Relaxed structures from a DFT study of CF3COOH adsorbed on fluorinated α-Al2O3(0001), with 15.3 bridging F per nm²

They can include metastable forms and reference structures, such as a clean host or a free molecule. Learned potentials proposed many of the starting structures, and made any amorphous part.

A slab (Al42C2F45HO44), relaxed in r2SCAN+rVV10 with the first 28 atoms held:
134
Lattice="12.5758 0 0 -6.2879 10.891 0 0 0 27" pbc="T T F"
F 10.91 0.639 5
F 1.387 1.123 5.001
F 3.873 1.349 5.001
F 6.419 2.195 5.001
F 9.472 2.679 5
F -0.618 2.905 5
F 1.928 3.751 5
F 4.981 4.235 5
F 7.466 4.461 5
F -2.563 5.307 5
F 0.489 5.791 5
F 2.975 6.017 5
F 5.521 6.863 5
F -4.002 7.347 5
F -1.516 7.573 5
F 1.03 8.419 5.001
F 4.082 8.903 5
F 6.568 9.129 5
F -3.462 9.975 5
F -0.409 10.459 5
F 2.077 10.684 5
Al 5.391 1.038 5.824
Al 0.899 2.593 5.824
Al 8.984 4.149 5.824
Al 4.492 5.705 5.824
Al 0.001 7.261 5.824
Al -4.49 8.817 5.824
Al 3.594 10.373 5.824
Al 2.696 0.518 6.153
Al 10.78 2.075 6.153
Al 6.289 3.631 6.153
Al 1.797 5.186 6.152
Al -2.694 6.742 6.152
Al 5.391 8.298 6.152
Al 0.899 9.855 6.153
O 4.28 0.076 7.066
O 6.778 0.556 7.066
O 9.604 0.924 7.065
O -0.212 1.632 7.065
O 2.287 2.112 7.065
O 5.114 2.48 7.066
O 7.873 3.188 7.065
O 10.371 3.668 7.066
O 0.622 4.036 7.065
O 3.382 4.744 7.065
O 5.88 5.224 7.066
O 8.707 5.591 7.065
O -1.109 6.3 7.066
O 1.389 6.779 7.066
O 4.215 7.147 7.065
O 6.975 7.855 7.065
O -3.103 8.335 7.065
O -0.276 8.704 7.066
O 2.483 9.412 7.066
O 4.981 9.891 7.065
O -4.768 10.259 7.065
Al 0.001 0 7.881
Al 8.085 1.556 7.882
Al 3.594 3.112 7.879
Al -0.898 4.668 7.882
Al 7.188 6.224 7.881
Al 2.696 7.78 7.878
Al -1.796 9.335 7.881
Al 5.391 1.037 8.426
Al 0.898 2.592 8.424
Al 8.983 4.149 8.426
Al 4.495 5.705 8.424
Al -0.001 7.262 8.425
Al -4.491 8.816 8.425
Al 3.594 10.373 8.426
O 8.361 0.112 9.241
O 11.188 0.482 9.24
O 1.112 0.959 9.237
O 3.869 1.669 9.241
O 6.696 2.038 9.242
O 9.196 2.516 9.24
O -0.619 3.227 9.242
O 2.206 3.595 9.239
O 4.704 4.074 9.243
O 7.463 4.78 9.241
O -2.285 5.152 9.24
O 0.214 5.63 9.242
O 2.973 6.337 9.239
O 5.799 6.706 9.241
O 8.299 7.184 9.241
O -1.52 7.893 9.242
O 1.307 8.261 9.242
O 3.807 8.74 9.241
O 6.564 9.447 9.24
O -3.184 9.817 9.239
O -0.684 10.296 9.242
Al 1.798 5.189 10.143
Al 2.694 0.516 10.158
Al 10.78 2.075 10.164
Al 6.289 3.629 10.164
Al -2.694 6.743 10.163
Al 5.391 8.298 10.163
Al 0.898 9.855 10.163
Al 8.087 1.556 10.478
Al 3.594 3.11 10.475
Al -0.902 4.665 10.48
Al 7.188 6.223 10.477
Al 2.696 7.782 10.473
Al -1.797 9.337 10.477
Al 6.287 10.889 10.476
F 7.056 0.401 11.31
F 9.603 1.238 11.307
F -0.475 1.475 11.299
F 2.551 1.96 11.3
F 5.105 2.799 11.312
F 7.599 3.024 11.31
F -1.936 3.512 11.3
F 0.624 4.36 11.309
F 3.103 4.582 11.311
F 6.157 5.069 11.31
F 8.703 5.91 11.309
F -1.38 6.138 11.31
F 1.672 6.621 11.312
F 4.208 7.463 11.31
F 6.701 7.691 11.31
F -2.825 8.181 11.31
F -0.282 9.022 11.311
F 2.208 9.246 11.311
F 5.257 9.735 11.309
F -4.772 10.575 11.304
F -2.284 10.808 11.307
H 1.676 4.32 13.609
O -0.313 3.105 13.823
F 0.189 0.426 13.914
O 1.927 3.418 13.864
F 2.314 0.839 13.964
C 0.805 2.707 13.972
C 1.12 1.253 14.391
F 1.104 1.177 15.73

A slab (Al42C2F45HO44), relaxed in r2SCAN+rVV10 with the first 28 atoms held:
134
Lattice="12.5758 0 0 -6.2879 10.891 0 0 0 27" pbc="T T F"
F 10.91 0.639 5
F 1.387 1.123 5.001
F 3.873 1.349 5.001
F 6.419 2.195 5.001
F 9.472 2.679 5
F -0.618 2.905 5
F 1.928 3.751 5
F 4.981 4.235 5
F 7.466 4.461 5
F -2.563 5.307 5
F 0.489 5.791 5
F 2.975 6.017 5
F 5.521 6.863 5
F -4.002 7.347 5
F -1.516 7.573 5
F 1.03 8.419 5.001
F 4.082 8.903 5
F 6.568 9.129 5
F -3.462 9.975 5
F -0.409 10.459 5
F 2.077 10.684 5
Al 5.391 1.038 5.824
Al 0.899 2.593 5.824
Al 8.984 4.149 5.824
Al 4.492 5.705 5.824
Al 0.001 7.261 5.824
Al -4.49 8.817 5.824
Al 3.594 10.373 5.824
Al 2.695 0.519 6.153
Al 10.78 2.075 6.153
Al 6.289 3.631 6.153
Al 1.797 5.186 6.152
Al -2.694 6.742 6.152
Al 5.391 8.298 6.152
Al 0.899 9.854 6.152
O 4.28 0.076 7.066
O 6.779 0.556 7.066
O 9.604 0.924 7.066
O -0.212 1.632 7.065
O 2.287 2.112 7.066
O 5.113 2.48 7.066
O 7.873 3.188 7.066
O 10.372 3.668 7.065
O 0.622 4.036 7.066
O 3.382 4.744 7.066
O 5.879 5.224 7.066
O 8.707 5.592 7.065
O -1.11 6.3 7.066
O 1.389 6.78 7.066
O 4.215 7.148 7.066
O 6.975 7.855 7.065
O -3.102 8.335 7.065
O -0.276 8.703 7.066
O 2.483 9.412 7.067
O 4.981 9.891 7.066
O -4.768 10.259 7.066
Al 0.001 0.001 7.881
Al 8.085 1.557 7.883
Al 3.594 3.112 7.883
Al -0.897 4.667 7.882
Al 7.188 6.223 7.881
Al 2.696 7.779 7.88
Al -1.797 9.335 7.878
Al 5.39 1.039 8.424
Al 0.899 2.594 8.426
Al 8.985 4.15 8.425
Al 4.492 5.705 8.426
Al 0 7.259 8.425
Al -4.492 8.816 8.425
Al 3.595 10.374 8.425
O 8.362 0.113 9.243
O 11.189 0.483 9.241
O 1.112 0.96 9.239
O 3.871 1.669 9.241
O 6.698 2.037 9.241
O 9.199 2.517 9.24
O -0.62 3.225 9.241
O 2.207 3.594 9.242
O 4.706 4.072 9.243
O 7.463 4.784 9.236
O -2.285 5.151 9.242
O 0.215 5.629 9.242
O 2.972 6.337 9.242
O 5.798 6.707 9.241
O 8.299 7.186 9.242
O -1.518 7.893 9.245
O 1.305 8.261 9.242
O 3.805 8.741 9.243
O 6.564 9.448 9.241
O -3.184 9.818 9.239
O -0.684 10.295 9.24
Al 0.9 9.854 10.148
Al 2.693 0.52 10.161
Al 10.781 2.075 10.165
Al 6.292 3.634 10.156
Al 1.798 5.185 10.164
Al -2.695 6.742 10.164
Al 5.39 8.299 10.164
Al 0.001 0 10.477
Al 8.089 1.563 10.483
Al 3.594 3.11 10.48
Al -0.897 4.667 10.478
Al 7.186 6.224 10.478
Al 2.696 7.779 10.476
Al -1.801 9.337 10.472
F 7.051 0.399 11.307
F 9.603 1.24 11.309
F -0.482 1.469 11.309
F 2.558 1.956 11.303
F 5.116 2.788 11.309
F 7.606 3.042 11.291
F -1.926 3.513 11.309
F 0.618 4.355 11.311
F 3.11 4.579 11.312
F 6.152 5.069 11.304
F 8.701 5.911 11.31
F -1.382 6.137 11.311
F 1.667 6.625 11.312
F 4.208 7.468 11.312
F 6.7 7.693 11.311
F -2.823 8.182 11.312
F -0.286 9.038 11.323
F 2.2 9.247 11.313
F 5.258 9.737 11.31
F -4.772 10.575 11.307
F -2.281 10.807 11.304
H -0.039 10.654 13.6
O 7.237 1.868 13.843
F 3.834 2.383 13.832
O 5.543 0.371 13.871
C 6.086 1.58 13.993
F 5.411 3.84 14.111
C 5.015 2.61 14.419
F 4.841 2.536 15.747

A slab (Al42C2F45HO44), relaxed in r2SCAN+rVV10 with the first 28 atoms held:
134
Lattice="12.5758 0 0 -6.2879 10.891 0 0 0 27" pbc="T T F"
F 10.91 0.639 5
F 1.387 1.123 5.001
F 3.873 1.349 5.001
F 6.419 2.195 5.001
F 9.472 2.679 5
F -0.618 2.905 5
F 1.928 3.751 5
F 4.981 4.235 5
F 7.466 4.461 5
F -2.563 5.307 5
F 0.489 5.791 5
F 2.975 6.017 5
F 5.521 6.863 5
F -4.002 7.347 5
F -1.516 7.573 5
F 1.03 8.419 5.001
F 4.082 8.903 5
F 6.568 9.129 5
F -3.462 9.975 5
F -0.409 10.459 5
F 2.077 10.684 5
Al 5.391 1.038 5.824
Al 0.899 2.593 5.824
Al 8.984 4.149 5.824
Al 4.492 5.705 5.824
Al 0.001 7.261 5.824
Al -4.49 8.817 5.824
Al 3.594 10.373 5.824
Al 2.696 0.519 6.153
Al 10.78 2.075 6.152
Al 6.289 3.63 6.152
Al 1.797 5.186 6.152
Al -2.693 6.742 6.152
Al 5.39 8.298 6.151
Al 0.899 9.854 6.153
O 4.28 0.076 7.066
O 6.778 0.556 7.065
O 9.605 0.924 7.066
O -0.212 1.632 7.065
O 2.286 2.112 7.066
O 5.113 2.48 7.065
O 7.873 3.188 7.065
O 10.372 3.668 7.065
O 0.622 4.035 7.065
O 3.381 4.744 7.065
O 5.88 5.224 7.065
O 8.707 5.592 7.065
O -1.11 6.3 7.065
O 1.389 6.78 7.065
O 4.215 7.148 7.065
O 6.975 7.856 7.065
O -3.103 8.336 7.066
O -0.276 8.703 7.065
O 2.484 9.412 7.066
O 4.982 9.891 7.066
O -4.767 10.259 7.066
Al 0.001 0.001 7.879
Al 8.085 1.556 7.881
Al 3.594 3.112 7.882
Al -0.897 4.668 7.881
Al 7.188 6.223 7.878
Al 2.695 7.779 7.882
Al -1.795 9.336 7.882
Al 5.39 1.037 8.425
Al 0.899 2.594 8.426
Al 8.985 4.148 8.425
Al 4.491 5.704 8.424
Al 0 7.262 8.425
Al -4.488 8.817 8.424
Al 3.592 10.373 8.425
O 8.361 0.113 9.24
O 11.189 0.48 9.242
O 1.113 0.961 9.242
O 3.869 1.669 9.241
O 6.699 2.038 9.238
O 9.198 2.516 9.24
O -0.621 3.223 9.241
O 2.207 3.595 9.243
O 4.706 4.073 9.24
O 7.464 4.78 9.239
O -2.286 5.15 9.242
O 0.211 5.627 9.236
O 2.973 6.338 9.24
O 5.8 6.707 9.239
O 8.297 7.186 9.244
O -1.52 7.892 9.241
O 1.307 8.263 9.239
O 3.807 8.741 9.242
O 6.567 9.446 9.241
O -3.184 9.818 9.242
O -0.685 10.297 9.241
Al 5.39 8.299 10.145
Al 2.697 0.52 10.163
Al 10.78 2.075 10.163
Al 6.289 3.628 10.159
Al 1.794 5.188 10.156
Al -2.693 6.742 10.164
Al 0.899 9.855 10.164
Al 0.001 0.001 10.475
Al 8.086 1.556 10.476
Al 3.596 3.113 10.479
Al -0.896 4.667 10.478
Al 7.188 6.219 10.473
Al 2.688 7.78 10.482
Al -1.795 9.335 10.477
F 7.055 0.403 11.308
F 9.6 1.241 11.309
F -0.486 1.466 11.311
F 2.565 1.959 11.311
F 5.113 2.791 11.301
F 7.602 3.027 11.306
F -1.926 3.512 11.31
F 0.621 4.349 11.304
F 3.116 4.592 11.306
F 6.154 5.067 11.304
F 8.7 5.91 11.312
F -1.383 6.136 11.309
F 1.651 6.621 11.292
F 4.216 7.462 11.302
F 6.691 7.682 11.322
F -2.826 8.181 11.31
F -0.281 9.022 11.308
F 2.212 9.252 11.307
F 5.266 9.729 11.312
F -4.773 10.577 11.311
F -2.282 10.804 11.31
H 5.203 7.215 13.616
F 4.215 3.789 13.819
O 2.888 6.962 13.842
O 5.048 6.295 13.882
C 3.732 6.129 13.995
F 2.152 4.378 14.109
C 3.41 4.677 14.414
F 3.567 4.556 15.741

A slab (Al42C2F45HO44), relaxed in r2SCAN+rVV10 with the first 28 atoms held:
134
Lattice="12.5758 0 0 -6.2879 10.891 0 0 0 27" pbc="T T F"
F 10.91 0.639 5
F 1.387 1.123 5.001
F 3.873 1.349 5.001
F 6.419 2.195 5.001
F 9.472 2.679 5
F -0.618 2.905 5
F 1.928 3.751 5
F 4.981 4.235 5
F 7.466 4.461 5
F -2.563 5.307 5
F 0.489 5.791 5
F 2.975 6.017 5
F 5.521 6.863 5
F -4.002 7.347 5
F -1.516 7.573 5
F 1.03 8.419 5.001
F 4.082 8.903 5
F 6.568 9.129 5
F -3.462 9.975 5
F -0.409 10.459 5
F 2.077 10.684 5
Al 5.391 1.038 5.824
Al 0.899 2.593 5.824
Al 8.984 4.149 5.824
Al 4.492 5.705 5.824
Al 0.001 7.261 5.824
Al -4.49 8.817 5.824
Al 3.594 10.373 5.824
Al 2.696 0.518 6.153
Al 10.78 2.074 6.153
Al 6.29 3.631 6.152
Al 1.797 5.187 6.152
Al -2.694 6.742 6.152
Al 5.39 8.298 6.152
Al 0.899 9.854 6.153
O 4.28 0.077 7.066
O 6.778 0.557 7.066
O 9.605 0.924 7.066
O -0.211 1.632 7.066
O 2.287 2.113 7.067
O 5.114 2.48 7.066
O 7.873 3.188 7.066
O 10.371 3.667 7.065
O 0.623 4.035 7.067
O 3.381 4.743 7.065
O 5.88 5.223 7.066
O 8.706 5.591 7.065
O -1.11 6.3 7.064
O 1.389 6.779 7.066
O 4.215 7.147 7.066
O 6.975 7.856 7.065
O -3.102 8.336 7.065
O -0.276 8.703 7.066
O 2.483 9.411 7.066
O 4.982 9.891 7.066
O -4.767 10.26 7.066
Al 0.001 0 7.882
Al 8.086 1.556 7.882
Al 3.595 3.111 7.877
Al -0.899 4.668 7.88
Al 7.187 6.224 7.881
Al 2.696 7.78 7.884
Al -1.796 9.335 7.883
Al 5.391 1.036 8.426
Al 0.898 2.592 8.426
Al 8.983 4.149 8.426
Al 4.493 5.705 8.423
Al 0 7.263 8.425
Al -4.489 8.816 8.425
Al 3.593 10.372 8.426
O 8.36 0.114 9.241
O 11.188 0.481 9.242
O 1.113 0.961 9.243
O 3.869 1.668 9.241
O 6.695 2.039 9.242
O 9.197 2.517 9.242
O -0.621 3.224 9.242
O 2.207 3.596 9.247
O 4.703 4.073 9.244
O 7.463 4.78 9.241
O -2.286 5.149 9.241
O 0.211 5.628 9.237
O 2.973 6.333 9.242
O 5.801 6.705 9.236
O 8.3 7.184 9.24
O -1.52 7.892 9.241
O 1.307 8.26 9.243
O 3.806 8.739 9.241
O 6.566 9.449 9.239
O -3.184 9.817 9.242
O -0.684 10.296 9.241
Al 1.79 5.189 10.148
Al 2.694 0.515 10.164
Al 10.779 2.073 10.165
Al 6.29 3.631 10.162
Al -2.694 6.742 10.164
Al 5.394 8.298 10.153
Al 0.899 9.855 10.166
Al 8.085 1.556 10.479
Al 3.595 3.104 10.468
Al -0.899 4.666 10.477
Al 7.189 6.224 10.477
Al 2.691 7.783 10.486
Al -1.795 9.334 10.479
Al 6.286 10.889 10.479
F 7.052 0.403 11.309
F 9.6 1.242 11.31
F -0.486 1.467 11.311
F 2.566 1.958 11.311
F 5.105 2.803 11.314
F 7.598 3.026 11.31
F -1.926 3.512 11.311
F 0.622 4.352 11.304
F 3.114 4.576 11.33
F 6.152 5.07 11.306
F 8.702 5.908 11.309
F -1.381 6.136 11.308
F 1.665 6.612 11.3
F 4.219 7.449 11.293
F 6.702 7.694 11.303
F -2.825 8.179 11.309
F -0.28 9.021 11.309
F 2.213 9.255 11.306
F 5.257 9.729 11.307
F -4.774 10.576 11.311
F -2.282 10.804 11.309
H 3.773 5.432 13.107
O 4.418 5.808 13.73
O 2.937 7.516 13.838
C 3.98 7.001 14.121
F 6.08 8.062 14.182
C 5.06 7.695 14.978
F 4.569 8.781 15.559
F 5.54 6.88 15.922
